Relaxed surfaces of Zn4SeS3 (R3m)

Miller indices refer to the conventional cell with roughly a = 3.9 Å, c = 38.3 Å. A slab's termination, or an adsorbate's site, needn't be the most stable one. Unless it was free, the lattice is the bulk crystal's, which may come from another functional.

A (11-20) slab with H added as an adsorbate (1 H, 12 S, 4 Se and 16 Zn atoms), relaxed in RPBE with the first 16 atoms held:
33
Lattice="6.8396 0 0 2.2799 12.9086 0 0 0 19.8633" pbc="T T F"
Se 6.839 11.96 5.383
S 6.894 2.346 5.636
S 2.334 5.503 5.646
S 4.603 8.666 5.648
Zn 6.618 0.106 6.105
Zn 2.077 3.288 6.222
Zn 4.35 6.453 6.233
Zn 6.618 9.666 6.187
Zn 5.82 12.799 7.483
Zn 5.797 3.071 7.584
Zn 1.216 6.271 7.567
Zn 3.492 9.417 7.573
S 3.528 2.278 7.734
S 8.048 8.665 7.736
Se 3.499 11.926 7.739
S 5.795 5.467 7.764
S 6.948 2.274 9.614
S 2.378 5.463 9.584
S 4.587 8.676 9.651
Zn 6.83 9.438 9.668
Se 6.915 11.939 9.661
Zn 2.375 3.057 9.762
Zn 4.649 6.305 9.785
Zn 2.431 12.762 9.902
Zn 5.502 3.262 11.121
Zn 7.696 6.271 11.095
Zn 3.199 0.164 11.295
S 8.088 8.552 11.57
S 3.47 2.401 11.732
S 5.69 5.477 11.746
Zn 3.89 9.672 11.805
Se 3.416 12.113 12.069
H 7.138 8.765 12.522

A (11-20) slab with H added as an adsorbate (1 H, 12 S, 4 Se and 16 Zn atoms), relaxed in RPBE with the first 16 atoms held:
33
Lattice="6.8396 0 0 2.2799 12.9086 0 0 0 19.8633" pbc="T T F"
Se 6.839 11.96 5.383
S 6.894 2.346 5.636
S 2.334 5.503 5.646
S 4.603 8.666 5.648
Zn 6.618 0.106 6.105
Zn 2.077 3.288 6.222
Zn 4.35 6.453 6.233
Zn 6.618 9.666 6.187
Zn 5.82 12.799 7.483
Zn 5.797 3.071 7.584
Zn 1.216 6.271 7.567
Zn 3.492 9.417 7.573
S 3.528 2.278 7.734
S 8.048 8.665 7.736
Se 3.499 11.926 7.739
S 5.795 5.467 7.764
S 6.979 2.243 9.624
S 2.372 5.482 9.611
S 4.603 8.693 9.645
Zn 2.357 3.099 9.671
Se 6.878 11.977 9.664
Zn 4.634 6.32 9.777
Zn 6.909 9.489 9.757
Zn 2.42 12.691 9.919
Zn 5.652 3.41 11.071
Zn 7.76 6.501 11.108
Zn 3.135 9.647 11.21
S 3.629 2.313 11.581
S 5.748 5.562 11.735
S 7.948 8.677 11.717
Zn 5.778 12.184 11.99
Se 3.283 11.893 12.088
H 3.171 3.205 12.493

A (11-20) slab with H added as an adsorbate (1 H, 12 S, 4 Se and 16 Zn atoms), relaxed in RPBE with the first 16 atoms held:
33
Lattice="6.8396 0 0 2.2799 12.9086 0 0 0 19.8633" pbc="T T F"
Se 6.839 11.96 5.383
S 6.894 2.346 5.636
S 2.334 5.503 5.646
S 4.603 8.666 5.648
Zn 6.618 0.106 6.105
Zn 2.077 3.288 6.222
Zn 4.35 6.453 6.233
Zn 6.618 9.666 6.187
Zn 5.82 12.799 7.483
Zn 5.797 3.071 7.584
Zn 1.216 6.271 7.567
Zn 3.492 9.417 7.573
S 3.528 2.278 7.734
S 8.048 8.665 7.736
Se 3.499 11.926 7.739
S 5.795 5.467 7.764
S 2.379 5.459 9.584
S 4.625 8.669 9.621
S 6.952 2.288 9.654
Se 6.839 11.957 9.682
Zn 2.412 3.026 9.797
Zn 4.634 6.267 9.784
Zn 6.92 9.464 9.779
Zn 2.327 12.81 9.768
Zn 7.781 6.437 11.102
Zn 3.12 9.522 11.144
Zn 5.518 3.357 11.157
S 5.761 5.562 11.721
S 7.959 8.644 11.735
S 3.498 2.496 11.802
Zn 3.929 0.185 11.908
Se 3.455 11.871 11.872
H 2.164 12.015 12.64

A (11-20) slab (12 S, 4 Se and 16 Zn atoms), relaxed in RPBE with the first 16 atoms held:
32
Lattice="6.8396 0 0 2.2799 12.9086 0 0 0 19.8633" pbc="T T F"
Se 6.839 11.96 5.383
S 6.894 2.346 5.636
S 2.334 5.503 5.646
S 4.603 8.666 5.648
Zn 6.618 0.106 6.105
Zn 2.077 3.288 6.222
Zn 4.35 6.453 6.233
Zn 6.618 9.666 6.187
Zn 5.82 12.799 7.483
Zn 5.797 3.071 7.584
Zn 1.216 6.271 7.567
Zn 3.492 9.417 7.573
S 3.528 2.278 7.734
S 8.048 8.665 7.736
Se 3.499 11.926 7.739
S 5.795 5.467 7.764
S 6.957 2.288 9.627
S 2.381 5.478 9.6
S 4.634 8.672 9.628
Se 6.929 11.933 9.622
Zn 2.386 3.082 9.78
Zn 4.644 6.277 9.797
Zn 6.923 9.424 9.793
Zn 2.408 12.811 9.879
Zn 5.513 3.305 11.14
Zn 7.783 6.473 11.131
Zn 3.206 9.68 11.168
Zn 3.21 0.117 11.255
S 3.49 2.356 11.724
S 5.767 5.518 11.719
S 8.029 8.683 11.721
Se 3.427 11.974 11.978
